Relaxed structures from a DFT study of Sc at the (10-11)[1-210] symmetric tilt grain boundary in hcp Ru

They can include metastable forms and reference structures, such as a clean host or a free molecule. Learned potentials proposed many of the starting structures, and made any amorphous part.

A bicrystal and its third vector (Ru139Sc), relaxed in r2SCAN:
140
Lattice="6.7603 -4.8633 0 6.7603 4.8633 0 0 0 28.9094" pbc="T T T"
Ru 6.083 -2.671 0
Ru 8.788 -2.669 0
Ru 2.026 -0.428 0
Ru 4.731 -0.429 0
Ru 7.434 -0.429 0
Ru 10.139 -0.428 0
Ru 12.843 -0.427 0
Ru 4.73 2.194 0
Ru 7.435 2.194 0
Ru 10.137 2.195 0
Ru 7.435 -4.098 1.886
Ru 3.378 0.764 1.888
Ru 6.083 0.764 1.888
Ru 8.787 0.764 1.888
Ru 11.49 0.765 1.886
Ru 4.73 -1.52 2.277
Ru 7.435 -1.52 2.277
Ru 10.138 -1.52 2.276
Ru 6.083 3.34 2.276
Ru 8.787 3.343 2.276
Ru 6.083 -3.009 3.979
Ru 8.788 -3.011 3.976
Ru 4.731 1.853 3.975
Ru 7.435 1.853 3.975
Ru 10.138 1.853 3.976
Ru 0.673 -0.394 4.296
Ru 3.379 -0.395 4.296
Ru 6.082 -0.395 4.296
Ru 8.786 -0.395 4.296
Ru 11.492 -0.394 4.296
Ru 4.732 -1.881 6.016
Ru 7.433 -1.881 6.016
Ru 10.14 -1.879 6.018
Ru 6.082 2.983 6.02
Ru 8.786 2.984 6.018
Ru 6.082 -4.127 6.364
Ru 2.026 0.74 6.363
Ru 4.731 0.74 6.363
Ru 7.434 0.74 6.363
Ru 10.139 0.74 6.363
Ru 6.083 -0.758 8.076
Ru 11.489 -0.752 8.067
Ru 3.376 -0.75 8.068
Ru 8.789 -0.75 8.068
Ru 7.436 4.111 8.066
Ru 4.729 -2.994 8.414
Ru 7.437 -2.994 8.414
Ru 3.378 1.867 8.41
Ru 6.083 1.864 8.417
Ru 8.787 1.867 8.41
Ru 2.033 0.384 10.136
Ru 4.731 0.382 10.12
Ru 7.435 0.382 10.12
Ru 10.133 0.384 10.136
Ru 12.843 0.369 10.145
Ru 3.378 -1.872 10.454
Ru 6.082 -1.872 10.468
Ru 8.787 -1.872 10.454
Ru 4.724 2.993 10.459
Ru 7.441 2.993 10.459
Ru 4.724 -3.377 12.145
Ru 7.441 -3.377 12.145
Ru 3.369 1.515 12.184
Ru 6.083 1.494 12.156
Ru 8.796 1.515 12.184
Ru 4.714 -0.737 12.497
Ru 7.452 -0.736 12.497
Ru 2.032 -0.786 12.557
Ru 10.133 -0.786 12.556
Ru 6.083 4.096 12.559
Ru 3.317 -2.237 14.455
Sc 6.082 -2.202 14.455
Ru 8.848 -2.237 14.456
Ru 0.679 0.373 14.455
Ru 3.404 0.368 14.454
Ru 8.76 0.368 14.455
Ru 11.485 0.373 14.455
Ru 6.082 0.459 14.455
Ru 4.718 2.638 14.455
Ru 7.447 2.638 14.456
Ru 2.032 -0.786 16.353
Ru 10.133 -0.786 16.353
Ru 4.713 -0.736 16.412
Ru 7.451 -0.736 16.412
Ru 6.082 4.096 16.351
Ru 3.369 1.515 16.726
Ru 8.796 1.515 16.726
Ru 4.724 -3.376 16.765
Ru 7.441 -3.376 16.765
Ru 6.082 1.495 16.753
Ru 6.083 -1.872 18.441
Ru 3.378 -1.872 18.455
Ru 8.787 -1.872 18.455
Ru 4.724 2.993 18.45
Ru 7.441 2.993 18.45
Ru 2.032 0.383 18.773
Ru 4.731 0.382 18.79
Ru 7.434 0.382 18.79
Ru 10.132 0.383 18.774
Ru 12.843 0.368 18.765
Ru 4.728 -2.995 20.496
Ru 7.436 -2.995 20.496
Ru 3.378 1.866 20.499
Ru 6.082 1.863 20.492
Ru 8.787 1.866 20.499
Ru 3.376 -0.751 20.842
Ru 6.082 -0.759 20.834
Ru 8.789 -0.751 20.842
Ru 11.489 -0.753 20.844
Ru 7.436 4.11 20.844
Ru 6.083 -4.126 22.545
Ru 2.026 0.741 22.547
Ru 4.731 0.741 22.546
Ru 7.435 0.741 22.546
Ru 10.139 0.74 22.547
Ru 4.732 -1.88 22.894
Ru 7.434 -1.881 22.894
Ru 10.14 -1.878 22.892
Ru 6.083 2.984 22.89
Ru 8.786 2.985 22.892
Ru 0.673 -0.394 24.614
Ru 3.379 -0.394 24.614
Ru 6.083 -0.394 24.614
Ru 8.786 -0.394 24.614
Ru 11.492 -0.393 24.614
Ru 6.082 -3.009 24.931
Ru 8.787 -3.011 24.934
Ru 4.731 1.853 24.935
Ru 7.434 1.853 24.935
Ru 10.138 1.852 24.934
Ru 4.73 -1.521 26.633
Ru 7.435 -1.521 26.633
Ru 10.138 -1.522 26.634
Ru 6.082 3.34 26.634
Ru 8.787 3.342 26.634
Ru 7.435 -4.098 27.024
Ru 3.378 0.764 27.022
Ru 6.083 0.764 27.022
Ru 8.787 0.764 27.022
Ru 11.49 0.765 27.024

A bicrystal and its third vector (Ru83Sc), relaxed in r2SCAN:
84
Lattice="4.0562 -4.8633 0 4.0562 4.8633 0 -0.0001 -0.0001 28.9377" pbc="T T T"
Ru 3.38 -2.664 0.002
Ru 2.028 -0.42 0.001
Ru 4.732 -0.42 0.001
Ru 7.436 -0.425 0.001
Ru 2.025 2.199 0.002
Ru 4.736 2.199 0.002
Ru 0.678 0.772 1.889
Ru 3.38 0.771 1.889
Ru 6.083 0.772 1.889
Ru 2.028 -1.515 2.276
Ru 4.732 -1.515 2.276
Ru 3.38 3.351 2.279
Ru 3.38 -3.002 3.975
Ru 2.026 1.86 3.978
Ru 4.734 1.86 3.978
Ru 0.675 -0.388 4.296
Ru 3.38 -0.388 4.297
Ru 6.085 -0.388 4.296
Ru 2.026 -1.874 6.019
Ru 4.734 -1.874 6.019
Ru 3.38 2.99 6.019
Ru 2.03 0.745 6.364
Ru 4.731 0.745 6.364
Ru 7.436 0.745 6.363
Ru 0.677 -0.744 8.068
Ru 3.38 -0.747 8.078
Ru 6.084 -0.744 8.068
Ru 4.73 -2.985 8.412
Ru 3.38 1.865 8.415
Ru 6.086 1.878 8.412
Ru 2.028 0.388 10.126
Ru 4.732 0.388 10.126
Ru 7.436 0.384 10.143
Ru 3.38 -1.867 10.469
Ru 6.088 -1.866 10.457
Ru 4.728 2.997 10.457
Ru 4.736 -3.359 12.153
Ru 3.38 1.501 12.189
Ru 6.081 1.505 12.153
Ru 2.015 -0.742 12.51
Ru 4.745 -0.742 12.51
Ru 7.436 -0.761 12.572
Sc 3.38 -2.224 14.47
Ru 6.128 -2.237 14.47
Ru 0.693 0.358 14.47
Ru 3.38 0.423 14.47
Ru 6.067 0.358 14.47
Ru 4.688 2.626 14.47
Ru 7.436 -0.761 16.368
Ru 2.015 -0.743 16.43
Ru 4.745 -0.743 16.43
Ru 4.735 -3.359 16.788
Ru 3.38 1.501 16.752
Ru 6.081 1.504 16.787
Ru 3.38 -1.867 18.472
Ru 6.088 -1.866 18.484
Ru 4.728 2.997 18.484
Ru 2.028 0.388 18.814
Ru 4.732 0.388 18.814
Ru 7.436 0.384 18.798
Ru 4.73 -2.985 20.528
Ru 3.38 1.864 20.525
Ru 6.086 1.878 20.529
Ru 0.676 -0.745 20.873
Ru 3.38 -0.747 20.863
Ru 6.084 -0.744 20.873
Ru 2.03 0.745 22.576
Ru 4.73 0.745 22.576
Ru 7.436 0.745 22.578
Ru 2.026 -1.874 22.921
Ru 4.734 -1.874 22.921
Ru 3.38 2.99 22.922
Ru 0.675 -0.388 24.644
Ru 3.38 -0.388 24.643
Ru 6.085 -0.388 24.644
Ru 3.38 -3.002 24.965
Ru 2.026 1.86 24.962
Ru 4.734 1.86 24.962
Ru 2.028 -1.515 26.665
Ru 4.732 -1.514 26.665
Ru 3.38 3.351 26.661
Ru 0.678 0.772 27.051
Ru 3.38 0.771 27.052
Ru 6.082 0.772 27.051

A bicrystal and its third vector (Ru27Sc), relaxed in r2SCAN:
28
Lattice="2.7041 0 0 -1.352 4.8633 0 0 0 29.1243" pbc="T T T"
Ru 2.025 2.202 0.001
Ru 0.673 4.447 0.001
Ru 0.673 0.777 1.889
Ru 0.673 3.355 2.277
Ru 2.025 1.868 3.978
Ru -0.679 4.481 4.294
Ru 0.673 2.999 6.019
Ru 2.025 0.758 6.364
Ru -0.679 4.135 8.073
Ru 0.673 1.887 8.413
Ru 2.025 0.395 10.13
Ru -0.679 2.998 10.465
Ru 0.673 1.502 12.17
Ru 0.673 4.173 12.493
Ru 0.672 0.21 14.563
Sc -0.676 2.506 14.563
Ru 0.673 4.173 16.634
Ru 0.673 1.502 16.956
Ru -0.679 2.998 18.661
Ru 2.025 0.395 18.996
Ru 0.673 1.887 20.714
Ru -0.679 4.135 21.053
Ru 2.025 0.758 22.763
Ru 0.673 3 23.107
Ru -0.679 4.481 24.832
Ru 2.025 1.868 25.148
Ru 0.673 3.355 26.85
Ru 0.673 0.778 27.237
